Relaxed surfaces of Co4B4La7NaLiZn4 (I4mm)

Miller indices refer to the conventional cell with roughly a = 3.6 Å, c = 67.9 Å. A slab's termination, or an adsorbate's site, needn't be the most stable one. Unless it was free, the lattice is the bulk crystal's, which may come from another functional.

A (107) slab (16 B, 16 Co, 28 La, 4 Li, 4 Na and 16 Zn atoms), relaxed in r2SCAN+rVV10 with the first 44 atoms held:
84
Lattice="3.6002 0 0 -1.8001 35.956 0 0 0 31.0528" pbc="T T F"
Co 1.8 32.759 12.026
Zn 1.8 27.835 12.106
La 1.8 7.939 12.349
B 0 33.595 12.339
La 0 13.118 12.365
Zn 1.8 19.354 12.777
Li 0 4.763 13.083
La 0 25.401 13.117
Co 0 10.182 13.188
B 1.8 31.322 13.411
B 1.8 10.985 13.489
Co 0 32.128 13.712
La 0 16.908 13.783
Na 1.8 1.997 13.97
Zn 1.8 22.954 14.123
La 0 29.193 14.536
La 1.8 34.356 14.546
B 0 8.721 14.564
Zn 1.8 14.474 14.795
Co 1.8 9.551 14.874
La 0 20.524 15.136
Co 1.8 31.497 15.398
Zn 1.8 26.573 15.478
La 1.8 6.677 15.721
La 0 11.857 15.737
B 0 32.333 15.711
Zn 1.8 18.093 16.149
Li 0 3.501 16.455
La 0 24.139 16.489
Co 0 8.92 16.56
B 1.8 30.06 16.783
B 1.8 9.723 16.861
Co 0 30.866 17.084
La 0 15.646 17.155
Na 1.8 0.735 17.342
Zn 1.8 21.692 17.495
B 0 7.459 17.936
La 0 27.931 17.908
La 1.8 33.094 17.918
Co 1.8 8.289 18.246
Zn 1.8 13.212 18.166
La 0 19.262 18.508
Zn 1.8 25.311 18.85
Co 1.8 30.236 18.77
B -0.001 11.692 7.922
Zn 1.8 17.475 8.072
Co 1.799 12.116 8.319
La -0.001 14.355 8.788
La 1.799 9.481 8.862
Zn 1.8 20.19 9.186
Li -0.001 6.12 9.804
Co -0.001 11.578 9.929
B 1.8 32.668 10.042
B 1.799 12.36 10.231
Co 0 33.187 10.425
La 0.001 18.08 10.456
Na 1.8 3.205 10.607
Zn 1.8 24.585 10.746
La 1.799 35.273 10.698
La 0 30.481 11.129
B 0 10.017 11.179
Zn 1.8 15.581 11.299
Co 1.8 10.831 11.525
La -0.001 21.859 11.57
La 0 10.57 19.143
B 0 31.061 19.096
Li -0.001 2.399 19.562
La 1.801 5.735 19.603
Zn 1.8 16.865 19.638
Co 0 7.815 19.842
La 0 22.796 19.837
B 1.8 28.738 20.06
B 1.8 8.367 20.215
La -0.001 14.434 20.394
Co 0 29.501 20.361
Na 0 35.354 20.727
Zn 1.8 20.29 21.021
La 1.8 31.568 21.413
La 0.001 26.704 21.531
La 0 17.949 21.946
Co 1.8 28.945 21.968
Zn 1.8 24.013 22.07
B 0 29.351 22.379
La 0 21.716 23.109

A (101) slab (12 B, 12 Co, 21 La, 3 Li, 3 Na and 12 Zn atoms), relaxed in r2SCAN+rVV10 with the first 24 atoms held:
63
Lattice="3.6002 0 0 -1.8001 33.7238 0 0 0 26.1998" pbc="T T F"
Li 0 7.577 11.19
B 0 11.796 11.415
Co 1.8 12.681 11.462
La 0 15.14 11.594
La 0 19.18 11.81
La 0 23.035 12.016
La 0 26.89 12.222
La 0 30.933 12.438
B 1.8 0.557 12.617
Co 1.8 33.39 12.569
Na 1.8 5.204 12.865
La 1.8 10.194 13.132
Co 0 12.585 13.26
B 1.8 13.442 13.306
Zn 1.8 17.162 13.505
Zn 1.8 21.02 13.711
Zn 1.8 24.857 13.916
Zn 1.8 28.716 14.122
B 1.8 32.434 14.321
Co 0 33.294 14.367
La 0 1.946 14.494
Li 0 7.384 14.785
B 0 11.604 15.01
Co 1.8 12.489 15.058
B 0 12.225 7.881
La 0 15.071 7.896
Co 1.8 12.862 8.047
La 0 19.335 8.326
La 0 23.227 8.444
La 0 27.106 8.745
La 0 31.383 8.771
B 1.8 0.494 9.054
Na 1.8 5.65 9.099
Co 1.8 33.563 9.151
La 1.8 10.458 9.39
Co 0 12.875 9.746
Zn 1.8 17.188 9.692
B 1.8 13.743 9.779
Zn 1.8 21.229 10.027
Zn 1.8 25.042 10.233
Zn 1.8 29.094 10.334
La 0 2.1 10.736
B 1.8 32.513 10.782
Co 0 33.378 10.839
La 0 15.02 15.363
La 0 18.983 15.406
La 0 22.83 15.769
La 0 26.699 15.819
Co 1.8 33.241 16.115
B 1.8 0.369 16.167
La 0 30.641 16.201
Na 1.8 4.716 16.648
Co 0 12.533 16.716
B 1.8 13.186 16.897
La 1.8 10.483 17.112
Zn 1.8 17.402 17.294
Zn 1.8 20.423 17.418
Zn 1.8 25.039 17.659
Co 0 33.006 17.773
Li 0 7.3 17.907
Zn 1.8 28.066 17.864
B 1.8 32.292 17.86
La 0 1.152 18.431

A (103) slab (12 B, 12 Co, 21 La, 3 Li, 3 Na and 12 Zn atoms), relaxed in r2SCAN+rVV10 with the first 25 atoms held:
63
Lattice="3.6002 0 0 -1.8001 34.106 0 0 0 26.315" pbc="T T F"
Co 1.8 33.206 11.244
B 0 11.284 11.375
B 0 34.087 11.385
Co 1.8 12.159 11.515
Zn 1.8 24.579 11.684
La 0 14.59 11.905
Na 1.8 4.575 12.122
Zn 1.8 28.394 12.296
La 0 18.585 12.546
La 1.8 9.509 12.913
B 1.8 32.071 12.885
Co 0 32.921 13.021
La 0 22.397 13.157
Co 0 11.874 13.293
La 0 1.164 13.398
B 1.8 12.721 13.428
La 0 26.208 13.768
Zn 1.8 16.399 14.018
Li 0 6.542 14.261
La 0 30.206 14.409
Zn 1.8 20.214 14.63
Co 1.8 32.636 14.799
B 0 10.714 14.93
B 0 33.517 14.94
Co 1.8 11.589 15.07
B 0 12.082 7.911
Zn 1.8 25.698 8.049
Co 1.8 12.702 8.139
La 0 14.913 8.219
Zn 1.8 28.538 8.489
Na 1.8 5.313 8.566
La 0 19.113 9.131
La 1.8 10.166 9.229
B 1.8 32.737 9.329
La 0 1.324 9.448
La 0 23.21 9.527
Co 0 33.359 9.587
Co 0 12.535 9.83
B 1.8 13.395 9.955
Zn 1.8 16.834 10.247
La 0 26.826 10.249
La 0 30.732 10.67
Li 0 7.161 10.807
Zn 1.8 20.934 10.91
Zn 1.8 23.851 15.402
La 0 14.066 15.643
Na 1.8 3.866 15.655
La 0 17.965 16.063
Zn 1.8 27.949 16.054
B 1.8 31.391 16.353
Co 0 32.248 16.484
Co 0 11.45 16.724
La 0 21.579 16.789
La 1.8 9.357 16.882
B 1.8 12.071 16.977
La 0 0.452 17.111
La 0 25.671 17.176
Li 0 6.079 17.43
Zn 1.8 16.256 17.829
La 0 29.848 18.087
Co 1.8 32.053 18.178
Zn 1.8 19.094 18.265
B 0 32.653 18.428

A (105) slab (12 B, 12 Co, 21 La, 3 Li, 3 Na and 12 Zn atoms), relaxed in r2SCAN+rVV10 with the first 23 atoms held:
63
Lattice="3.6002 0 0 -1.8001 34.8578 0 0 0 25.8292" pbc="T T F"
Zn 1.8 27.596 11.053
La 0 21.542 11.298
Zn 1.8 15.488 11.543
Na 1.8 2.989 11.929
B 0 9.739 11.87
B 1.8 31.193 12.014
Co 1.8 10.595 12.099
Co 0 32.025 12.237
La 0 25.271 12.295
Zn 1.8 19.221 12.541
La 0 12.974 12.735
La 1.8 34.323 12.851
La 1.8 7.817 13.22
La 0 29.183 13.34
Zn 1.8 22.933 13.533
Co 0 10.13 13.838
La 0 16.883 13.78
Co 1.8 31.56 13.976
B 1.8 10.959 14.06
B 0 32.422 14.206
Li 0 4.727 14.257
Zn 1.8 26.666 14.531
La 0 20.612 14.776
Zn 1.8 17.054 7.913
La 0 22.297 7.969
B 0 11.157 8.447
Na 1.8 4.081 8.455
B 1.8 32.245 8.61
Co 1.8 11.631 8.799
La 0 0.046 8.942
La 0 26.186 8.904
Co 0 32.84 8.919
Zn 1.8 19.934 8.973
La 0 13.883 9.084
La 1.8 8.982 9.618
La 0 30.139 9.843
Zn 1.8 23.882 9.94
La 0 17.756 10.273
Co 0 11.182 10.443
Co 1.8 32.542 10.567
B 1.8 11.975 10.684
Li 0 5.754 10.833
B 0 33.375 10.786
Zn 1.8 14.493 15.154
B 0 8.791 15.294
Na 1.8 1.874 15.397
B 1.8 30.168 15.387
Co 1.8 9.62 15.508
Co 0 30.974 15.627
La 0 24.338 15.767
Zn 1.8 18.3 15.975
La 0 11.988 16.274
La 1.8 33.125 16.478
La 0 28.255 16.948
La 1.8 7.214 17.12
La 0 16.05 17.11
Zn 1.8 22.237 17.142
Co 0 9.312 17.159
Co 1.8 30.534 17.275
Li 0 3.911 17.368
B 1.8 9.882 17.475
B 0 30.987 17.631
Zn 1.8 25.32 18.052
